Relaxed structures: Fm-3m CaO(100) on R-3m MgCN2(01-12)

3 cells of CaO(100) on 2 of MgCN2(01-12), with [011] along [2-1-10]; the film is strained by −0.4% and −4.3% in the plane and +1.4% along its normal. The learned potential PET-MAD placed the film on the substrate, for up to three pairs of terminations. DFT then relaxed up to 6 Å on each side of the interface, with the rest of the substrate held and the rest of the film rigid, and the same atoms of each slab alone.

The interface (14 C, 24 Ca, 14 Mg, 28 N and 24 O atoms), relaxed in r2SCAN+rVV10:
104
Lattice="3.2429 0 0 0 10.1284 0 0 0 50.4" pbc="T T F"
N 1.62 2.479 7.298
N 1.62 7.543 7.298
C 1.621 1.314 7.624
C 1.621 6.379 7.624
Mg 3.241 3.781 7.737
Mg 3.241 8.845 7.737
N 1.621 0.133 7.991
N 1.621 5.197 7.991
N 3.242 3.556 9.869
N 3.242 8.62 9.869
Mg 1.62 4.945 10.232
Mg 1.62 10.01 10.232
C 3.242 2.411 10.283
C 3.242 7.475 10.283
N 3.242 1.263 10.695
N 3.242 6.327 10.695
N 1.621 4.582 12.414
N 1.621 9.646 12.414
Mg 0 0.911 12.867
C 1.621 3.443 12.867
Mg 0 5.975 12.867
C 1.621 8.507 12.867
N 1.621 2.304 13.321
N 1.621 7.369 13.321
N 0 0.556 15.024
N 0 5.62 15.024
Mg 1.621 1.949 15.477
C 0 4.481 15.477
Mg 1.621 7.014 15.477
C 0 9.546 15.477
N 0 3.343 15.93
N 0 8.407 15.93
N 1.621 1.594 17.633
N 1.621 6.658 17.633
C 1.621 0.456 18.086
Mg 0 2.988 18.086
C 1.621 5.52 18.086
Mg 0 8.052 18.086
N 1.621 4.381 18.54
N 1.621 9.445 18.54
N 0 2.732 20.345
N 0 7.661 20.252
Mg 1.621 9.069 20.636
C 0 1.548 20.659
Mg 1.621 4.12 20.765
C 0 6.54 20.753
N 0 0.368 20.966
N 0 5.425 21.251
N 1.621 8.888 22.776
Mg 0 0.112 23.064
C 1.621 7.74 23.213
C 1.621 2.573 23.53
N 1.621 3.799 23.456
N 1.621 1.354 23.617
N 1.621 6.621 23.662
Mg 3.242 5.253 23.781
O 3.243 5.394 25.906
Ca 1.621 0.446 26.136
Ca 1.621 7.19 26.069
O 0 8.872 26.123
Ca 1.621 3.69 26.166
O 0 2.087 26.322
O 1.621 3.802 28.549
Ca 0 5.455 28.525
O 1.621 7.124 28.482
Ca 0 8.841 28.52
O 1.621 0.377 28.571
Ca 0 2.07 28.583
Ca 1.621 0.39 30.959
O 0 2.078 30.959
Ca 1.621 3.766 30.959
O 0 5.454 30.959
Ca 1.621 7.142 30.959
O 0 8.831 30.959
O 1.621 0.39 33.388
Ca 0 2.078 33.388
O 1.621 3.766 33.388
Ca 0 5.454 33.388
O 1.621 7.142 33.388
Ca 0 8.831 33.388
Ca 1.621 0.39 35.817
O 0 2.078 35.817
Ca 1.621 3.766 35.817
O 0 5.454 35.817
Ca 1.621 7.142 35.817
O 0 8.831 35.817
O 1.621 0.39 38.246
Ca 0 2.078 38.246
O 1.621 3.766 38.246
Ca 0 5.454 38.246
O 1.621 7.142 38.246
Ca 0 8.831 38.246
O 0 2.078 40.647
O 0 5.454 40.647
O 0 8.83 40.647
Ca 1.622 0.389 40.662
Ca 1.622 3.765 40.662
Ca 1.622 7.141 40.662
O 1.621 0.387 43.022
O 1.621 3.763 43.022
O 1.621 7.139 43.022
Ca 0.001 2.075 43.063
Ca 0.001 5.451 43.063
Ca 0.001 8.827 43.063

The strained slab of Fm-3m CaO(100) alone (24 Ca and 24 O atoms), relaxed in r2SCAN+rVV10:
48
Lattice="3.2429 0 0 0 10.1284 0 0 0 30.24" pbc="T T F"
Ca 1.622 0.372 6.671
O 0 2.06 6.696
Ca 1.622 3.748 6.671
O 0 5.436 6.696
Ca 1.621 7.124 6.671
O 0 8.812 6.696
O 1.621 0.372 9.054
Ca 0 2.06 9.064
O 1.621 3.748 9.053
Ca 0 5.436 9.064
O 1.621 7.124 9.054
Ca 0.001 8.812 9.064
Ca 1.621 0.373 11.477
O 0 2.061 11.477
Ca 1.621 3.749 11.477
O 0 5.437 11.477
Ca 1.621 7.125 11.477
O 0 8.813 11.477
O 1.621 0.373 13.906
Ca 0 2.061 13.906
O 1.621 3.749 13.906
Ca 0 5.437 13.906
O 1.621 7.125 13.906
Ca 0 8.813 13.906
Ca 1.621 0.373 16.335
O 0 2.061 16.335
Ca 1.621 3.749 16.335
O 0 5.437 16.335
Ca 1.621 7.125 16.335
O 0 8.813 16.335
O 1.621 0.373 18.764
Ca 0 2.061 18.764
O 1.621 3.749 18.764
Ca 0 5.437 18.764
O 1.621 7.125 18.764
Ca 0 8.813 18.764
Ca 1.622 0.371 21.18
O 0 2.061 21.166
Ca 1.622 3.748 21.18
O 0 5.437 21.166
Ca 1.622 7.124 21.18
O 0 8.813 21.166
O 1.621 0.37 23.541
O 1.621 3.746 23.541
O 1.621 7.122 23.541
Ca 0.002 2.058 23.581
Ca 0.002 5.434 23.581
Ca 0.002 8.81 23.581
